Relaxed surfaces of Bi2TeO6 (P21/c)

Miller indices refer to the conventional cell with roughly a = 8.7 Å, b = 5.3 Å, c = 5.3 Å, beta = 106.7°. A slab's termination, or an adsorbate's site, needn't be the most stable one. Unless it was free, the lattice is the bulk crystal's, which may come from another functional.

A (011) slab (12 Bi, 36 O and 6 Te atoms), relaxed in r2SCAN:
54
Lattice="7.5555 0 0 -1.7888 8.553 0 0 0 25.4075" pbc="T T F"
O 5.71 7.534 7.319
Bi 2.129 1.312 7.683
O 3.805 2.549 7.677
Bi 6.048 0.958 7.822
O 0.118 2.406 7.853
O 2.079 8.292 8.274
O 1.496 4.949 8.596
O 5.976 4.89 8.588
O 3.697 6.195 8.719
Te 5.626 6.692 8.974
Te 1.872 6.662 9.114
O -0.005 7.161 9.407
Bi 3.867 3.467 9.642
O 5.092 8.457 9.601
O 2.05 2.074 9.652
O 5.642 2.154 9.681
Bi -0.016 3.515 9.696
O 5.314 6.086 10.827
O 2.251 7.081 10.91
Bi 5.806 0.757 11.654
O 0.031 2.014 11.695
O 3.845 2.106 11.731
Bi 1.946 0.73 11.755
O 2.328 4.491 12.036
O 0.105 5.881 12.234
O 5.62 4.309 12.722
Te 1.985 6.182 12.704
Te 5.762 6.182 12.704
O -1.65 8.055 12.686
O 3.864 6.483 13.174
O 1.641 7.872 13.371
O 1.913 1.705 13.676
O 5.727 1.796 13.712
Bi 3.812 3.081 13.652
Bi -0.048 3.053 13.754
O 1.718 5.283 14.498
O 6.211 6.278 14.58
Bi 5.774 0.296 15.712
O 0.116 1.656 15.727
Bi 1.891 0.344 15.766
O 3.708 1.737 15.755
O 6.433 3.907 15.807
O 3.975 5.203 16
Te 2.098 5.702 16.293
Te 5.899 5.672 16.433
O 0.272 6.169 16.688
O 2.473 7.415 16.811
O 5.549 7.474 16.82
O 1.89 4.072 17.133
O 5.641 1.405 17.554
Bi -0.29 2.853 17.586
O 1.953 1.261 17.73
Bi 3.629 2.499 17.725
O 5.814 4.83 18.088

A (111) slab (16 Bi, 48 O and 8 Te atoms), relaxed in r2SCAN:
72
Lattice="7.5555 0 0 -1.7916 10.1587 0 0 0 26.5032" pbc="T T F"
O -0.379 3.372 7.41
O 0.289 0.474 7.485
O 3.829 6.618 7.537
O 4.046 3.579 7.691
O 0.231 6.321 7.819
Bi 6.14 5.094 8.405
Bi 3.902 8.608 8.428
Te -0.029 1.924 8.549
Bi 2.323 5.53 8.471
Bi 0.073 8.519 8.472
O 5.569 1.499 8.75
Te 3.719 2.113 8.732
O 3.331 0.322 8.781
O 1.832 2.596 8.752
O 5.722 7.711 9.224
O 2.048 7.614 9.254
O -0.518 3.576 9.95
O 0.106 0.914 10.138
O 4.058 5.432 10.353
O 3.899 2.636 10.548
O 0.079 8.756 10.719
O 3.852 8.912 10.7
O -0.273 5.964 10.944
O 1.826 4.391 11.209
Bi 5.798 7.739 11.466
Bi 5.793 0.778 11.641
Bi 1.955 7.835 11.582
Te -0.073 4.273 11.719
Bi 1.772 0.895 11.834
Te 3.706 4.261 11.767
O 5.592 4.127 12.278
O 1.979 9.856 12.402
O 0.173 2.585 12.514
O 5.758 9.871 12.486
O 3.436 5.754 12.982
O 3.395 2.943 13.051
O 0.334 4.967 13.521
O 0.376 7.778 13.453
O 5.568 0.85 14.017
O 3.598 8.136 13.989
O 1.792 0.865 14.101
O 5.734 6.594 14.225
Te 0.065 6.46 14.736
Bi 1.999 9.826 14.67
Te 3.843 6.448 14.784
Bi 1.816 2.887 14.922
Bi 5.533 9.943 14.862
Bi 5.528 2.982 15.037
O 1.945 6.33 15.294
O 4.044 4.757 15.559
O -0.081 1.809 15.804
O 3.692 1.965 15.784
O -0.129 8.085 15.955
O -0.288 5.289 16.15
O 3.665 9.807 16.365
O 4.289 7.145 16.553
O 1.723 3.107 17.25
O 5.604 3.01 17.28
O 2.231 0.24 17.722
O 1.939 8.125 17.751
Te 0.052 8.608 17.772
O 5.757 9.222 17.753
Bi 3.698 2.203 18.031
Bi 1.448 5.191 18.032
Te 3.799 8.797 17.954
Bi -0.132 2.113 18.075
Bi 5.187 5.627 18.098
O 3.54 4.401 18.684
O -0.275 7.143 18.812
O 5.273 0.088 19.019
O -0.058 4.103 18.966
O 4.149 7.349 19.093

A (111) slab (16 Bi, 48 O and 8 Te atoms), relaxed in r2SCAN:
72
Lattice="7.5555 0 0 1.9904 10.0472 0 0 0 26.6657" pbc="T T F"
O 2.29 4.522 7.486
O 2.447 7.436 7.563
O 5.623 1.552 7.699
O 5.618 4.383 7.659
O 1.857 1.648 7.785
O 7.667 6.026 8.305
Bi 7.311 2.597 8.416
Bi 3.454 2.848 8.487
Bi 3.866 9.54 8.538
Bi 7.597 9.564 8.543
Te 2.07 6.001 8.629
Te 5.794 5.846 8.749
O 5.665 7.679 8.795
O 3.771 0.407 9.286
O 7.531 0.484 9.283
O 3.946 5.685 9.309
O 1.677 4.329 9.96
O 1.907 7.095 10.16
O 6.198 2.497 10.499
O 6.231 5.252 10.496
O 7.695 9.299 10.779
O 3.849 9.354 10.79
O 1.805 2.012 11.134
O 3.914 3.597 11.25
Bi 3.725 0.315 11.615
Bi 7.597 0.395 11.551
Te 1.983 3.765 11.778
Te 5.781 3.77 11.818
Bi 7.801 7.244 11.775
Bi 3.816 7.115 11.89
O 7.653 3.906 12.363
O 2.22 5.465 12.544
O 5.806 8.338 12.506
O 2.034 8.298 12.55
O 5.43 5.16 13.006
O 5.404 2.319 13.053
O 2.345 3.123 13.613
O 2.319 0.281 13.66
O 7.705 7.19 14.115
O 7.519 10.024 14.121
O 3.933 7.151 14.16
O 7.651 1.535 14.303
Te 1.968 1.671 14.848
Bi 5.923 8.373 14.775
Te 5.765 1.676 14.888
Bi 1.938 8.245 14.891
Bi 7.707 5.047 15.114
Bi 4.024 5.126 15.051
O 3.834 1.844 15.416
O 5.943 3.429 15.532
O 5.89 6.135 15.876
O 2.044 6.19 15.887
O 1.517 0.19 16.17
O 1.55 2.945 16.167
O 7.832 8.393 16.505
O 6.072 1.112 16.706
O 3.978 5.035 17.38
O 7.773 4.957 17.383
O 5.793 9.804 17.357
O 4.074 7.809 17.87
Te 3.945 9.643 17.916
Te 7.669 9.488 18.036
Bi 2.142 5.925 18.123
Bi 5.873 5.948 18.128
Bi 4.294 2.594 18.179
Bi 7.993 2.845 18.25
O 2.072 9.463 18.361
O 5.891 3.793 18.881
O 2.131 1.058 19.006
O 2.126 3.89 18.966
O 7.292 8.053 19.103
O 5.458 0.92 19.18

A (110) slab (24 Bi, 72 O and 12 Te atoms), relaxed in r2SCAN:
108
Lattice="5.3415 0 0 0.2811 19.8499 0 0 0 27.9689" pbc="T T F"
Te 0.279 19.684 7.365
O 3.926 18.98 7.795
Bi 5.35 15.693 8.111
Bi 2.785 6.305 8.224
O 1.271 9.316 8.23
O 4.034 14.142 8.246
O 1.325 14.033 8.292
O 0.091 1.346 8.379
O 1.539 4.409 8.416
O 4.127 4.513 8.403
O 1.271 18.433 8.377
O 1.907 10.549 8.61
O 3.879 8.315 8.734
Bi 5.475 12.119 8.727
Bi 2.844 2.749 8.752
O 3.125 16.646 8.828
O 0.677 6.793 8.949
Te 2.94 18.352 9.522
Te 0.129 8.471 9.665
O 2.521 0.268 10.022
Bi 0.166 4.745 10.035
Bi 2.726 14.356 9.952
O 0.281 15.701 10.279
O 2.912 5.839 10.431
O 5.214 10.194 10.385
O 1.42 12.534 10.421
O 4.064 12.586 10.426
O 1.482 2.797 10.548
O 4.122 2.824 10.554
O 4.57 18.241 10.566
O 1.764 8.346 10.888
Bi 2.794 10.776 10.915
Bi 0.143 1.112 10.967
O 1.872 17.839 11.056
O 4.6 7.75 11.302
Te 5.578 16.975 11.705
Te 2.882 7.066 11.884
O 3.964 16.094 12.302
Bi 5.442 12.961 12.368
Bi 2.754 3.16 12.456
O 1.316 6.094 12.535
O 1.29 15.726 12.748
O 1.511 11.3 12.828
O 4.177 11.257 12.842
O 1.41 1.412 12.861
O 4.103 1.412 12.857
O 3.913 5.763 12.97
O 5.519 18.302 13.025
O 2.878 8.37 13.22
O 2.999 13.798 13.232
O 0.3 3.853 13.432
Bi 0.225 9.453 13.377
Bi 3.047 19.36 13.352
Te 2.904 15.536 13.893
Te 0.188 5.608 14.076
O 2.792 17.291 14.537
Bi 0.046 1.785 14.617
Bi 2.868 11.692 14.592
O 5.435 7.346 14.737
O 0.215 12.774 14.749
O 2.915 2.842 14.943
O 4.521 15.381 14.999
O 1.581 9.844 15.141
O 4.257 9.888 15.127
O 1.682 19.733 15.107
O 4.331 19.732 15.112
O 1.802 5.418 15.221
O 1.777 15.051 15.434
Bi 0.339 17.985 15.513
Bi 2.992 8.184 15.601
O 4.47 5.05 15.667
Te 0.211 14.079 16.085
Te 2.856 4.169 16.264
O 3.834 13.394 16.667
O 1.221 3.305 16.913
Bi 2.669 0.182 17.002
Bi 0.298 10.368 17.054
O 1.328 12.798 17.081
O 3.864 2.903 17.403
O 1.611 18.347 17.42
O 4.312 18.32 17.415
O 1.672 8.61 17.547
O 4.37 8.558 17.543
O 5.522 15.305 17.538
O 3.22 10.95 17.584
O 2.812 5.443 17.69
O 0.291 1.027 17.947
Bi 2.926 16.399 17.934
Bi 0.367 6.789 18.017
Te 2.964 12.673 18.304
Te 0.153 2.792 18.447
O 2.415 14.352 19.02
O 5.309 4.498 19.141
Bi 2.959 9.025 19.242
O 4.555 12.829 19.235
Bi 5.59 18.395 19.217
O 1.185 10.595 19.359
O 1.821 2.711 19.592
O 4.307 16.631 19.566
O 1.554 16.735 19.553
O 3.001 19.798 19.59
O 4.4 7.002 19.723
O 1.767 7.111 19.677
O 1.822 11.829 19.738
Bi 0.307 14.839 19.745
Bi 3.084 5.451 19.858
O 4.508 2.164 20.174
Te 2.813 1.46 20.604
